Relaxed structures from a DFT study of an O vacancy near the interface of monoclinic ZrO2(001) on amorphous SiO2

They can include metastable forms and reference structures, such as a clean host or a free molecule. Learned potentials proposed many of the starting structures, and made any amorphous part.

A periodic cell (O177Si39Zr50, charge +1, net moment 1 μB), relaxed in r2SCAN:
266
Lattice="11.5549 0 0 0.1303 11.6515 0 0 0 26.6745" pbc="T T T"
O 10.613 1.851 0.114
O 0.546 4.126 0.061
O 2.924 8.705 0.112
O 8.03 8.915 0.097
O 3.495 11.425 0.062
O 1.17 6.821 0.198
O 6.252 4.2 0.307
O 2.815 2.307 0.49
O 9.756 5.384 0.526
O 0.624 9.404 0.502
O 7.531 0.273 0.617
Zr 5.757 11.5 0.672
O 5.485 7.068 0.8
Zr 3.557 6.831 1.046
Zr 10.107 9.095 0.985
Zr 0.821 2.262 1.248
Zr 7.863 4.53 1.246
Zr 9.214 0.797 1.405
Zr 4.804 3.22 1.387
Zr 0.159 5.645 1.593
Zr 2.457 10.194 1.557
Zr 6.89 8.05 1.669
O 1.236 0.334 1.796
O 8.411 2.718 1.826
O 3.694 4.916 1.793
O 5.939 9.817 1.895
O 10.764 7.435 2.03
O 5.535 1.472 2.362
O 10.226 10.791 2.412
O 7.826 6.222 2.476
O 0.939 3.825 2.567
O 3.339 8.457 2.601
O 8.711 8.739 2.733
O 10.932 1.764 2.77
O 6.373 4.048 2.842
O 1.778 6.336 2.805
O 3.928 11.065 2.788
O 3.566 2.862 3.242
O 10.424 5.167 3.241
O 8.208 0.566 3.295
O 1.27 9.823 3.279
O 5.952 7.65 3.517
Zr 0.24 0.011 3.689
Zr 7.224 2.321 3.719
Zr 2.674 4.649 3.736
Zr 9.595 7.041 3.738
Zr 4.909 9.438 3.778
Zr 4.025 1.068 4.043
Zr 8.762 10.398 4.108
Zr 10.967 3.394 4.178
Zr 6.394 5.742 4.186
Zr 1.813 8.016 4.151
O 1.979 0.772 4.458
O 8.954 3.055 4.544
O 4.388 5.421 4.515
O 6.742 10.11 4.494
O 11.35 7.604 4.604
O 5.918 1.335 5.059
O 1.33 3.668 5.142
O 8.298 5.986 5.145
O 10.647 10.648 5.074
O 3.692 8.323 5.194
O 11.272 1.484 5.385
O 6.683 3.811 5.424
O 2.11 6.126 5.445
O 9.059 8.458 5.409
O 4.445 10.814 5.387
O 3.635 2.087 5.938
O 1.392 9.079 5.942
O 10.595 4.443 5.991
O 8.368 11.423 5.952
O 6.022 6.657 6.09
Zr 1.627 1.748 6.341
Zr 6.361 11.056 6.342
Zr 8.566 4.091 6.391
Zr 3.981 6.408 6.425
Zr 10.964 8.691 6.389
Zr 10.002 0.423 6.741
Zr 5.373 2.774 6.749
Zr 0.798 5.107 6.82
Zr 7.78 7.412 6.818
Zr 3.156 9.736 6.782
O 2.209 11.554 7.12
O 9.085 2.269 7.192
O 4.426 4.573 7.199
O 6.806 9.207 7.154
O 11.441 6.917 7.285
O 6.266 1.071 7.699
O 10.981 10.373 7.691
O 1.676 3.391 7.777
O 8.653 5.711 7.817
O 4.047 8.033 7.817
O 0.131 1.293 8.02
O 7.098 3.654 8.042
O 4.851 10.604 7.993
O 2.487 5.967 8.09
O 9.456 8.257 8.089
O 2.02 9.369 8.548
O 8.89 0.084 8.56
O 4.308 2.444 8.605
O 11.245 4.744 8.681
O 6.724 7.094 8.737
Zr 7.997 1.896 8.956
Zr 3.352 4.241 9.036
Zr 5.73 8.883 9.006
Zr 1.125 11.204 8.955
Zr 10.332 6.573 9.128
Zr 4.747 0.601 9.342
Zr 0.177 2.92 9.437
Zr 9.466 9.927 9.394
Zr 7.172 5.256 9.468
Zr 2.521 7.622 9.497
O 2.751 0.21 9.785
O 7.475 9.598 9.796
O 5.155 4.934 9.913
O 9.735 2.45 9.954
O 0.541 7.183 9.975
O 6.651 0.846 10.303
O 11.349 10.205 10.269
O 2.047 3.186 10.407
O 9.028 5.444 10.475
O 4.451 7.795 10.457
O 0.494 0.994 10.638
O 7.417 3.322 10.593
O 5.205 10.305 10.593
O 2.856 5.625 10.688
O 9.774 7.976 10.817
O 4.375 1.605 11.176
O 2.125 8.954 11.17
O 9.053 11.057 11.195
O 11.345 3.928 11.335
Zr 2.353 1.211 11.648
O 6.764 6.192 11.592
Zr 9.3 3.679 11.662
Zr 4.757 5.967 11.672
Zr 7.132 10.549 11.676
Zr 6.206 2.216 11.841
Zr 0.115 8.348 11.774
Zr 10.843 11.644 11.903
Zr 3.872 9.56 11.974
Zr 1.581 4.615 12.114
Zr 8.479 7.099 12.433
O 5.059 3.859 12.52
O 7.615 8.843 12.46
O 3.088 11.251 12.502
O 1.468 6.926 12.591
O 11.089 9.935 12.792
O 7.292 0.688 12.944
O 9.741 1.683 12.869
O 2.609 2.909 13.011
O 7.697 3.101 13.125
O 4.001 7.807 13.102
O 9.423 5.024 13.182
O 5.522 10.605 13.179
O 0.724 0.628 13.26
O 3.318 5.451 13.31
O 10.551 7.171 13.304
Si 4.101 3.126 13.627
Si 2.719 6.929 13.613
Si 8.342 1.722 13.691
O 0.469 4.854 13.742
O 4.834 1.598 13.783
Si 10.673 5.67 14.011
O 1.626 9.829 14.313
Si 5.113 0.027 14.353
O 7.99 7.04 14.477
Si 0.878 11.313 14.541
O 4.239 3.769 15.074
O 2.242 7.356 15.105
O 10.93 11.096 15.162
O 8.327 1.651 15.311
O 4.054 11.104 15.264
O 6.29 0.128 15.46
O 10.456 5.535 15.619
Si 1.621 8.776 15.564
O 9.121 9.188 15.553
O 1.574 0.251 15.83
Si 8.301 7.827 15.81
O 11.645 8.704 16.052
Si 10.485 9.849 16.091
Si 7.067 1.264 16.285
Si 2.948 11.039 16.415
Si 4.681 3.319 16.543
O 6.881 8.392 16.548
O 6.098 2.548 16.558
O 2.557 9.476 16.695
O 3.451 2.468 17.119
O 8.928 6.95 17.061
Si 10.221 5.94 17.154
O 4.79 4.687 17.38
O 4.599 7.252 17.35
O 10.266 10.331 17.599
O 7.524 0.659 17.703
O 11.529 6.705 17.737
Si 5.994 7.88 17.704
O 3.412 11.633 17.837
O 2.449 5.893 18.141
Si 4.034 5.878 18.119
O 10.011 4.711 18.232
Si 3.032 1.506 18.333
O 1.496 1.764 18.714
Si 1.081 6.407 18.867
O 6.403 7.834 19.228
Si 10.229 10.645 19.169
Si 7.461 0.381 19.319
O 10.915 0.348 19.447
O 4.025 1.78 19.567
O 4.676 5.921 19.589
O 8.67 10.834 19.612
Si 10.689 4.385 19.709
O 1.403 7.737 19.707
O 0.516 5.23 19.812
O 6.072 11.574 19.809
Si 0.396 1.498 19.875
O 11.062 2.843 20.003
O 10.918 9.425 19.98
O 7.272 5.641 20.345
Si 5.979 6.582 20.267
O 1.875 10.197 20.471
Si 4.841 0.849 20.611
Si 0.809 8.971 20.561
O 9.697 4.879 20.884
O 1.214 1.013 21.21
O 3.713 0.02 21.458
O 5.753 1.856 21.468
Si 8.258 5.098 21.545
Si 2.242 11.339 21.581
O 5.478 7.015 21.727
O 7.684 3.672 22.098
O 5.206 4.358 22.071
O 0.643 8.558 22.117
Si 6.188 3.098 22.383
O 8.28 6.247 22.702
Si 5.045 5.822 22.768
O 1.795 10.715 23.03
O 3.552 5.945 23.282
Si 0.825 9.442 23.465
O 6.044 2.517 23.889
O 6.06 5.896 24.014
O 10.941 9.933 23.99
Si 7.465 6.673 24.063
O 7.204 8.241 24.299
O 10.228 0.707 24.393
O 1.724 4.669 24.426
O 11.318 3.006 24.485
O 8.419 10.466 24.529
O 3.556 1.455 24.629
Si 3.213 5.193 24.691
O 1.41 8.519 24.652
O 10.827 5.547 24.807
Si 4.83 2.452 24.943
Si 9.94 10.853 24.85
O 4.179 3.923 24.998
Si 0.333 4.38 25.128
Si 11.199 1.621 25.266
O 8.269 6.09 25.339
Si 7.39 9.494 25.336
O 1.148 1.065 25.695
O 6.058 10.293 25.747
Si 9.809 6.283 25.824
O 3.44 6.205 25.869
Si 2.779 1.099 26.016
O 10.247 7.8 26.043
Si 1.423 8.303 26.254
O 5.291 1.858 26.392
O 10.084 10.85 26.469

A periodic cell (O177Si39Zr50), relaxed in r2SCAN:
266
Lattice="11.5549 0 0 0.1303 11.6515 0 0 0 26.6745" pbc="T T T"
O 0.572 4.1 0.049
O 10.607 1.834 0.104
O 2.909 8.688 0.078
O 8.03 8.886 0.106
O 3.486 11.393 0.059
O 1.194 6.788 0.195
O 6.216 4.169 0.299
O 2.806 2.273 0.481
O 0.606 9.37 0.485
O 7.516 0.257 0.602
O 9.771 5.326 0.556
Zr 5.748 11.468 0.65
O 5.49 7.052 0.769
Zr 3.559 6.803 0.977
Zr 10.093 9.064 0.985
Zr 0.811 2.236 1.241
Zr 7.832 4.512 1.229
Zr 9.199 0.776 1.398
Zr 4.772 3.19 1.369
Zr 2.439 10.162 1.545
Zr 0.157 5.616 1.593
Zr 6.878 8.03 1.672
O 1.216 0.306 1.788
O 8.391 2.703 1.814
O 3.666 4.904 1.766
O 5.926 9.799 1.894
O 10.761 7.413 2.034
O 5.508 1.449 2.353
O 10.206 10.769 2.411
O 7.81 6.199 2.467
O 0.919 3.797 2.559
O 3.318 8.427 2.577
O 8.699 8.714 2.737
O 10.912 1.741 2.762
O 6.354 4.031 2.836
O 1.744 6.307 2.824
O 3.899 11.039 2.785
O 3.543 2.847 3.225
O 8.184 0.547 3.282
O 10.418 5.152 3.25
O 1.249 9.799 3.27
O 5.927 7.626 3.506
Zr 7.205 2.306 3.711
Zr 2.656 4.634 3.734
Zr 9.584 7.019 3.742
Zr 0.351 11.643 3.686
Zr 4.884 9.42 3.769
Zr 4.003 1.052 4.032
Zr 1.791 7.995 4.144
Zr 8.741 10.382 4.107
Zr 10.945 3.375 4.176
Zr 6.375 5.723 4.184
O 1.955 0.766 4.445
O 8.931 3.036 4.545
O 4.369 5.399 4.514
O 6.719 10.088 4.492
O 11.33 7.583 4.614
O 5.894 1.326 5.048
O 1.306 3.66 5.132
O 8.277 5.973 5.141
O 10.622 10.638 5.07
O 3.666 8.314 5.183
O 11.248 1.473 5.381
O 6.665 3.804 5.426
O 9.04 8.445 5.414
O 4.421 10.805 5.375
O 2.094 6.115 5.456
O 3.611 2.084 5.922
O 1.367 9.065 5.935
O 8.34 11.421 5.94
O 10.572 4.43 5.991
O 6 6.655 6.08
Zr 1.601 1.744 6.34
Zr 6.332 11.047 6.337
Zr 8.544 4.082 6.401
Zr 3.959 6.401 6.429
Zr 10.943 8.677 6.398
Zr 9.971 0.417 6.742
Zr 5.345 2.771 6.746
Zr 0.77 5.101 6.826
Zr 7.756 7.402 6.822
Zr 3.126 9.73 6.776
O 2.168 11.542 7.098
O 9.062 2.265 7.205
O 4.416 4.579 7.208
O 6.786 9.203 7.154
O 11.424 6.914 7.305
O 6.235 1.067 7.694
O 10.948 10.367 7.688
O 1.644 3.387 7.764
O 8.623 5.707 7.813
O 4.018 8.028 7.808
O 0.097 1.289 8.014
O 4.821 10.601 7.974
O 7.074 3.647 8.057
O 2.464 5.955 8.106
O 9.429 8.248 8.1
O 1.989 9.364 8.544
O 8.851 0.074 8.554
O 4.274 2.449 8.579
O 11.207 4.737 8.679
O 6.69 7.085 8.738
Zr 7.968 1.89 8.976
Zr 5.7 8.883 9
Zr 1.088 11.202 8.952
Zr 3.336 4.245 9.052
Zr 10.296 6.567 9.155
Zr 4.716 0.609 9.33
Zr 0.134 2.92 9.437
Zr 9.437 9.919 9.404
Zr 7.142 5.253 9.489
Zr 2.488 7.619 9.509
O 2.712 0.244 9.738
O 7.444 9.591 9.802
O 9.697 2.422 9.984
O 5.128 4.924 9.953
O 0.514 7.149 10.01
O 6.608 0.858 10.312
O 11.314 10.211 10.268
O 2.001 3.211 10.379
O 9.003 5.406 10.456
O 4.422 7.811 10.45
O 0.451 0.995 10.623
O 7.382 3.323 10.617
O 5.167 10.318 10.56
O 2.841 5.646 10.722
O 9.745 7.972 10.833
O 4.326 1.661 11.126
O 2.088 8.942 11.163
O 9.012 11.08 11.189
O 11.306 3.914 11.344
Zr 2.308 1.238 11.616
O 6.737 6.203 11.635
Zr 9.255 3.669 11.694
Zr 4.729 5.976 11.729
Zr 7.095 10.568 11.667
Zr 11.632 8.347 11.798
Zr 10.666 0.014 11.917
Zr 6.145 2.236 11.861
Zr 3.848 9.553 11.946
Zr 1.535 4.65 12.119
O 3.033 11.252 12.412
Zr 8.431 7.133 12.542
O 7.573 8.876 12.485
O 5.01 3.895 12.594
O 1.445 6.968 12.66
O 11.042 9.95 12.785
O 7.22 0.702 12.96
O 9.663 1.664 12.953
O 2.543 2.943 12.96
O 3.996 7.803 13.08
O 5.471 10.623 13.116
O 0.694 0.682 13.223
O 7.635 3.107 13.159
O 9.387 5.017 13.191
O 10.527 7.16 13.319
O 3.276 5.478 13.38
Si 4.006 3.136 13.649
O 4.744 1.611 13.685
O 0.435 4.858 13.735
Si 2.705 6.975 13.671
Si 8.249 1.725 13.763
Si 10.634 5.657 14.035
Si 5.006 0.052 14.268
O 1.575 9.933 14.338
O 8.071 7.076 14.546
Si 0.85 11.421 14.545
O 2.288 7.514 15.148
O 3.912 11.088 15.083
O 3.971 3.59 15.157
O 10.905 11.187 15.15
O 6.094 0.218 15.431
O 8.148 1.661 15.39
O 10.439 5.443 15.629
Si 1.617 8.916 15.621
O 9.12 9.264 15.551
O 1.554 0.443 15.782
Si 8.352 7.868 15.914
O 11.64 8.803 16.1
Si 10.465 9.939 16.095
Si 6.833 1.313 16.34
Si 2.94 11.228 16.347
O 5.963 2.678 16.623
Si 4.62 3.627 16.627
O 6.998 8.285 16.681
O 2.485 9.712 16.753
O 4.834 5.206 16.934
O 9.207 7.082 17.082
Si 10.382 5.968 17.154
O 3.506 0.357 17.564
O 3.476 3.026 17.599
O 0.268 6.592 17.563
O 10.267 10.491 17.584
O 7.102 0.53 17.732
O 4.788 7.866 17.794
Si 4.347 6.308 18.047
Si 6.249 8.633 18.064
O 10.121 4.827 18.317
O 2.754 6.194 18.256
Si 3.09 1.688 18.411
O 1.515 1.588 18.738
Si 1.273 6.476 18.822
Si 6.983 10.911 18.769
Si 10.084 10.716 19.162
O 5.118 5.809 19.374
O 6.791 7.871 19.423
O 8.476 10.723 19.455
O 10.734 0.432 19.553
O 4.013 1.711 19.718
O 1.294 7.851 19.652
Si 10.856 4.464 19.75
O 0.701 5.293 19.778
Si 0.371 1.474 19.893
O 5.874 11.322 19.897
O 11.202 2.907 19.968
O 10.816 9.523 19.987
Si 6.284 6.546 20.202
O 7.52 5.539 20.406
Si 0.712 9.046 20.539
O 1.808 10.254 20.498
Si 4.835 0.742 20.708
O 9.918 4.85 21.022
O 1.157 1.023 21.264
O 5.898 1.685 21.481
O 3.668 0.018 21.611
Si 8.435 5.001 21.626
Si 2.192 11.358 21.64
O 5.605 6.857 21.65
O 5.301 4.205 22.02
O 7.81 3.565 22.146
O 0.559 8.586 22.091
Si 6.3 2.972 22.365
Si 5.131 5.688 22.668
O 8.399 6.131 22.815
O 1.728 10.707 23.076
O 3.628 5.823 23.183
Si 0.77 9.419 23.462
O 6.071 2.441 23.89
O 6.092 5.784 23.971
O 10.895 9.893 24.026
Si 7.481 6.574 24.094
O 7.219 8.151 24.326
O 10.205 0.686 24.401
O 1.73 4.697 24.403
O 11.359 2.973 24.474
O 8.385 10.431 24.538
O 3.552 1.412 24.619
Si 3.251 5.163 24.622
O 1.365 8.468 24.63
O 10.805 5.494 24.821
Si 4.837 2.406 24.919
Si 9.902 10.835 24.861
O 4.172 3.87 24.984
Si 0.356 4.359 25.116
Si 11.199 1.593 25.258
Si 7.378 9.43 25.335
O 8.233 6.019 25.43
O 1.141 1.023 25.694
O 3.479 6.199 25.789
O 6.042 10.224 25.751
Si 9.795 6.222 25.851
Si 2.773 1.065 26.005
O 10.232 7.74 26.063
Si 1.407 8.272 26.232
O 5.278 1.819 26.382
O 10.056 10.834 26.48

A periodic cell (O177Si39Zr50, charge +1, net moment 1 μB), relaxed in r2SCAN:
266
Lattice="11.5549 0 0 0.1303 11.6515 0 0 0 26.6745" pbc="T T T"
O 10.614 1.827 0.106
O 0.562 4.099 0.052
O 2.916 8.687 0.085
O 8.032 8.887 0.1
O 3.494 11.397 0.058
O 1.192 6.787 0.195
O 6.234 4.174 0.3
O 2.811 2.279 0.476
O 9.768 5.339 0.545
O 0.614 9.373 0.491
O 7.523 0.254 0.607
Zr 5.752 11.472 0.669
O 5.493 7.054 0.771
Zr 3.565 6.807 0.995
Zr 10.1 9.066 0.986
Zr 0.818 2.238 1.244
Zr 7.847 4.51 1.237
Zr 9.206 0.776 1.401
Zr 4.789 3.196 1.377
Zr 2.45 10.166 1.547
Zr 0.161 5.617 1.595
Zr 6.887 8.026 1.672
O 1.229 0.309 1.788
O 8.402 2.7 1.819
O 3.681 4.904 1.772
O 5.941 9.797 1.897
O 10.766 7.413 2.031
O 5.522 1.45 2.356
O 10.217 10.769 2.409
O 7.819 6.199 2.471
O 0.931 3.8 2.561
O 3.331 8.43 2.581
O 8.708 8.715 2.735
O 10.924 1.742 2.764
O 6.364 4.029 2.838
O 1.759 6.31 2.818
O 3.918 11.042 2.779
O 3.555 2.846 3.227
O 10.423 5.15 3.246
O 8.196 0.546 3.287
O 1.262 9.801 3.271
O 5.937 7.625 3.507
Zr 7.218 2.305 3.715
Zr 2.667 4.633 3.734
Zr 9.593 7.02 3.741
Zr 0.364 11.644 3.685
Zr 4.898 9.419 3.77
Zr 4.016 1.052 4.033
Zr 1.804 7.996 4.144
Zr 8.753 10.38 4.107
Zr 10.957 3.375 4.176
Zr 6.386 5.723 4.185
O 1.969 0.762 4.448
O 8.944 3.037 4.546
O 4.38 5.398 4.517
O 6.732 10.087 4.495
O 11.343 7.583 4.611
O 5.907 1.324 5.052
O 1.319 3.659 5.134
O 8.289 5.973 5.143
O 10.636 10.637 5.07
O 3.68 8.312 5.185
O 11.262 1.472 5.38
O 6.677 3.802 5.426
O 9.053 8.445 5.413
O 4.434 10.803 5.376
O 2.106 6.115 5.454
O 3.625 2.085 5.923
O 1.381 9.068 5.935
O 8.355 11.419 5.943
O 10.585 4.433 5.989
O 6.013 6.655 6.083
Zr 1.616 1.743 6.336
Zr 6.348 11.048 6.336
Zr 8.558 4.085 6.396
Zr 3.973 6.401 6.428
Zr 10.957 8.679 6.393
Zr 9.987 0.417 6.737
Zr 5.359 2.77 6.745
Zr 0.784 5.101 6.821
Zr 7.77 7.403 6.819
Zr 3.142 9.729 6.774
O 2.189 11.543 7.105
O 9.079 2.266 7.202
O 4.428 4.576 7.21
O 6.801 9.203 7.157
O 11.439 6.915 7.303
O 6.253 1.068 7.698
O 10.965 10.368 7.689
O 1.66 3.389 7.765
O 8.639 5.708 7.816
O 4.034 8.029 7.811
O 0.116 1.29 8.012
O 4.838 10.602 7.978
O 7.088 3.649 8.052
O 2.479 5.958 8.105
O 9.446 8.249 8.098
O 2.003 9.361 8.543
O 8.871 0.077 8.556
O 4.287 2.443 8.585
O 11.222 4.739 8.679
O 6.703 7.085 8.737
Zr 1.106 11.199 8.945
Zr 7.987 1.892 8.966
Zr 3.347 4.242 9.047
Zr 5.716 8.882 8.998
Zr 10.318 6.568 9.144
Zr 4.738 0.605 9.329
Zr 0.155 2.92 9.429
Zr 9.454 9.922 9.395
Zr 7.154 5.253 9.478
Zr 2.504 7.619 9.502
O 2.736 0.222 9.753
O 7.464 9.587 9.801
O 9.717 2.433 9.978
O 5.141 4.923 9.951
O 0.53 7.159 10.006
O 6.633 0.853 10.312
O 11.331 10.203 10.271
O 2.019 3.202 10.382
O 9.012 5.425 10.467
O 4.435 7.804 10.455
O 0.472 0.99 10.617
O 7.4 3.325 10.607
O 5.191 10.314 10.57
O 2.849 5.639 10.721
O 9.761 7.97 10.837
O 4.352 1.653 11.138
O 2.106 8.952 11.166
O 9.035 11.077 11.189
O 11.327 3.929 11.34
Zr 2.33 1.224 11.608
O 6.749 6.205 11.627
Zr 9.281 3.686 11.675
Zr 4.741 5.979 11.715
Zr 7.121 10.559 11.662
Zr 6.175 2.234 11.848
Zr 0.096 8.354 11.792
Zr 10.691 0.006 11.904
Zr 3.861 9.558 11.949
Zr 1.555 4.642 12.118
Zr 8.457 7.124 12.493
O 7.609 8.869 12.482
O 3.08 11.262 12.452
O 5.033 3.88 12.592
O 1.457 6.972 12.657
O 11.076 9.955 12.799
O 9.707 1.669 12.93
O 7.253 0.699 12.966
O 2.563 2.924 12.954
O 7.669 3.111 13.141
O 4.007 7.814 13.092
O 5.52 10.603 13.138
O 0.721 0.679 13.219
O 9.404 5.027 13.192
O 10.538 7.174 13.326
O 3.295 5.479 13.373
Si 4.03 3.105 13.626
O 4.79 1.592 13.711
Si 8.296 1.732 13.725
O 0.452 4.864 13.743
Si 2.72 6.973 13.663
Si 10.653 5.668 14.028
Si 5.062 0.034 14.283
O 1.612 9.926 14.345
O 8.044 7.081 14.536
Si 0.889 11.418 14.535
O 3.969 3.569 15.133
O 3.99 11.058 15.129
O 2.299 7.494 15.152
O 10.949 11.196 15.169
O 8.212 1.684 15.362
O 6.155 0.201 15.467
O 9.15 9.264 15.538
O 10.447 5.484 15.632
Si 1.642 8.9 15.616
O 1.609 0.432 15.772
Si 8.366 7.88 15.869
O 0.109 8.803 16.108
Si 10.498 9.938 16.082
Si 6.901 1.353 16.284
Si 2.973 11.2 16.351
O 5.999 2.675 16.591
Si 4.627 3.57 16.584
O 7.001 8.407 16.642
O 2.51 9.686 16.759
O 4.843 5.135 16.936
O 9.126 7.069 17.086
Si 10.336 5.977 17.157
O 3.51 0.306 17.606
O 3.501 2.972 17.569
O 0.181 6.652 17.626
O 4.703 7.722 17.648
O 10.246 10.477 17.579
O 7.244 0.653 17.738
Si 4.252 6.176 18.023
Si 6.134 8.396 17.953
O 2.67 6.084 18.207
O 10.093 4.809 18.301
Si 3.1 1.661 18.405
O 1.529 1.62 18.741
Si 1.228 6.463 18.835
Si 7.173 11.211 18.89
Si 10.197 10.702 19.157
O 5.032 5.804 19.382
O 6.67 7.875 19.379
O 8.573 10.774 19.528
O 10.806 0.42 19.551
O 4.028 1.713 19.714
Si 10.819 4.455 19.744
O 1.385 7.827 19.669
O 0.657 5.29 19.794
Si 0.409 1.497 19.91
O 5.943 11.378 19.892
O 11.186 2.902 19.981
O 10.89 9.487 19.959
Si 6.198 6.53 20.217
O 7.472 5.577 20.385
O 1.853 10.253 20.5
Si 0.784 9.022 20.55
Si 4.838 0.78 20.733
O 9.869 4.862 20.992
O 1.205 1.032 21.267
O 5.918 1.716 21.47
O 3.705 0.006 21.61
Si 8.4 5.04 21.613
O 5.54 6.878 21.649
Si 2.218 11.354 21.653
O 5.281 4.228 22.02
O 7.789 3.604 22.135
O 0.6 8.579 22.095
Si 6.29 3.007 22.381
Si 5.1 5.705 22.692
O 8.37 6.182 22.779
O 1.748 10.705 23.078
O 3.603 5.836 23.203
Si 0.784 9.417 23.473
O 6.067 2.449 23.887
O 6.092 5.805 23.963
O 10.9 9.895 24
Si 7.476 6.607 24.089
O 7.2 8.178 24.317
O 10.216 0.682 24.393
O 1.727 4.678 24.411
O 11.347 2.973 24.475
O 8.393 10.434 24.53
O 3.56 1.415 24.619
Si 3.238 5.162 24.644
O 1.376 8.473 24.638
O 10.809 5.5 24.813
Si 4.838 2.411 24.931
Si 9.911 10.832 24.856
O 4.183 3.879 24.974
Si 0.346 4.355 25.12
Si 11.202 1.59 25.26
Si 7.377 9.448 25.34
O 8.245 6.04 25.4
O 1.147 1.023 25.684
O 3.474 6.196 25.805
Si 9.803 6.236 25.843
O 6.045 10.245 25.752
Si 2.777 1.067 26.006
O 10.242 7.753 26.053
Si 1.413 8.272 26.243
O 5.287 1.827 26.387
O 10.067 10.828 26.472
